Relaxed structures: BaPtGaSn2

In BaPtGaSn2, a fraction x of the Ba atoms was replaced by Sr. Every composition used one cell of 10 atoms with 2 of these sites, and the atoms and the lattice relaxed.

BaPtGaSn2 (Fmm2), relaxed in r2SCAN (our DFT code):
{"group": "Fmm2", "cell": {"a": 6.76, "b": 6.785, "c": 11.001}, "sites": [["Ba", "4a", 0, 0, 0.9993], ["Ga", "4a", 0, 0, 0.4139], ["Pt", "4a", 0, 0, 0.6392], ["Sn", "8b", 0.25, 0.25, 0.2532]]}

BaPtGaSn2 (Fmm2), relaxed in PBEsol (our DFT code):
{"group": "Fmm2", "cell": {"a": 6.7, "b": 6.721, "c": 10.905}, "sites": [["Ba", "4a", 0, 0, 0.9994], ["Ga", "4a", 0, 0, 0.4134], ["Pt", "4a", 0, 0, 0.6387], ["Sn", "8b", 0.25, 0.25, 0.2536]]}

BaPtGaSn2 (Fmm2), relaxed in AM05 (VASP):
{"group": "Fmm2", "cell": {"a": 6.691, "b": 6.712, "c": 10.923}, "sites": [["Ba", "4a", 0, 0, 0.999], ["Ga", "4a", 0, 0, 0.414], ["Pt", "4a", 0, 0, 0.6392], ["Sn", "8b", 0.25, 0.25, 0.2532]]}

BaPtGaSn2 (Fmm2), relaxed in OFR2 (VASP):
{"group": "Fmm2", "cell": {"a": 6.708, "b": 6.731, "c": 10.897}, "sites": [["Ba", "4a", 0, 0, 0.9994], ["Ga", "4a", 0, 0, 0.4131], ["Pt", "4a", 0, 0, 0.6388], ["Sn", "8b", 0.25, 0.25, 0.2537]]}

BaPtGaSn2 (Fmm2), relaxed in HSE12s (our DFT code):
{"group": "Fmm2", "cell": {"a": 6.74, "b": 6.755, "c": 11.029}, "sites": [["Ba", "4a", 0, 0, 0.9983], ["Ga", "4a", 0, 0, 0.4155], ["Pt", "4a", 0, 0, 0.6402], ["Sn", "8b", 0.25, 0.25, 0.2523]]}

BaPtGaSn2 (Fmm2), relaxed in HSE06 (our DFT code):
{"group": "Fmm2", "cell": {"a": 6.742, "b": 6.76, "c": 11.037}, "sites": [["Ba", "4a", 0, 0, 0.9983], ["Ga", "4a", 0, 0, 0.4155], ["Pt", "4a", 0, 0, 0.6399], ["Sn", "8b", 0.25, 0.25, 0.2525]]}

BaSrPt2Ga2Sn4 (Amm2), relaxed in PBEsol (our DFT code):
{"group": "Amm2", "cell": {"a": 6.674, "b": 6.652, "c": 10.873}, "sites": [["Ba", "2b", 0.5, 0, 0.4998], ["Ga", "2a", 0, 0, 0.4134], ["Ga", "2b", 0.5, 0, 0.9126], ["Pt", "2a", 0, 0, 0.6376], ["Pt", "2b", 0.5, 0, 0.1368], ["Sn", "8f", 0.2487, 0.2491, 0.2541], ["Sr", "2a", 0, 0, 0.0008]]}

BaSrPt2Ga2Sn4 (Amm2), relaxed in AM05 (VASP):
{"group": "Amm2", "cell": {"a": 6.665, "b": 6.645, "c": 10.893}, "sites": [["Ba", "2b", 0.5, 0, 0.4994], ["Ga", "2a", 0, 0, 0.4142], ["Ga", "2b", 0.5, 0, 0.9133], ["Pt", "2a", 0, 0, 0.6382], ["Pt", "2b", 0.5, 0, 0.1373], ["Sn", "8f", 0.2488, 0.2491, 0.2537], ["Sr", "2a", 0, 0, 0.0003]]}

BaSrPt2Ga2Sn4 (Amm2), relaxed in HSE12s (our DFT code):
{"group": "Amm2", "cell": {"a": 6.7, "b": 6.69, "c": 10.99}, "sites": [["Ba", "2b", 0.5, 0, 0.499], ["Ga", "2a", 0, 0, 0.4154], ["Ga", "2b", 0.5, 0, 0.9148], ["Pt", "2a", 0, 0, 0.6388], ["Pt", "2b", 0.5, 0, 0.1383], ["Sn", "8f", 0.2483, 0.2489, 0.2528], ["Sr", "2a", 0, 0, 0.9997]]}

BaSrPt2Ga2Sn4 (Amm2), relaxed in HSE06 (our DFT code):
{"group": "Amm2", "cell": {"a": 6.707, "b": 6.693, "c": 10.998}, "sites": [["Ba", "2b", 0.5, 0, 0.499], ["Ga", "2a", 0, 0, 0.4153], ["Ga", "2b", 0.5, 0, 0.9148], ["Pt", "2a", 0, 0, 0.6386], ["Pt", "2b", 0.5, 0, 0.1381], ["Sn", "8f", 0.2484, 0.2489, 0.253], ["Sr", "2a", 0, 0, 0.9998]]}

SrPtGaSn2 (Fmm2), relaxed in r2SCAN (our DFT code):
{"group": "Fmm2", "cell": {"a": 6.649, "b": 6.662, "c": 10.919}, "sites": [["Ga", "4a", 0, 0, 0.4133], ["Pt", "4a", 0, 0, 0.6359], ["Sn", "8b", 0.25, 0.25, 0.2542], ["Sr", "4a", 0, 0, 0.0012]]}

SrPtGaSn2 (Fmm2), relaxed in PBEsol (our DFT code):
{"group": "Fmm2", "cell": {"a": 6.606, "b": 6.618, "c": 10.848}, "sites": [["Ga", "4a", 0, 0, 0.4126], ["Pt", "4a", 0, 0, 0.6355], ["Sn", "8b", 0.25, 0.25, 0.2545], ["Sr", "4a", 0, 0, 0.0015]]}

SrPtGaSn2 (Fmm2), relaxed in AM05 (VASP):
{"group": "Fmm2", "cell": {"a": 6.6, "b": 6.61, "c": 10.867}, "sites": [["Ga", "4a", 0, 0, 0.4134], ["Pt", "4a", 0, 0, 0.636], ["Sn", "8b", 0.25, 0.25, 0.2541], ["Sr", "4a", 0, 0, 0.001]]}

SrPtGaSn2 (Fmm2), relaxed in HSE12s (our DFT code):
{"group": "Fmm2", "cell": {"a": 6.635, "b": 6.636, "c": 10.968}, "sites": [["Ga", "4a", 0, 0, 0.5853], ["Pt", "4a", 0, 0, 0.3634], ["Sn", "8b", 0.25, 0.25, 0.2466], ["Sr", "4a", 0, 0, 0.9993]]}

SrPtGaSn2 (Fmm2), relaxed in HSE06 (our DFT code):
{"group": "Fmm2", "cell": {"a": 6.641, "b": 6.644, "c": 10.972}, "sites": [["Ga", "4a", 0, 0, 0.4146], ["Pt", "4a", 0, 0, 0.6364], ["Sn", "8b", 0.25, 0.25, 0.2535], ["Sr", "4a", 0, 0, 0.0007]]}
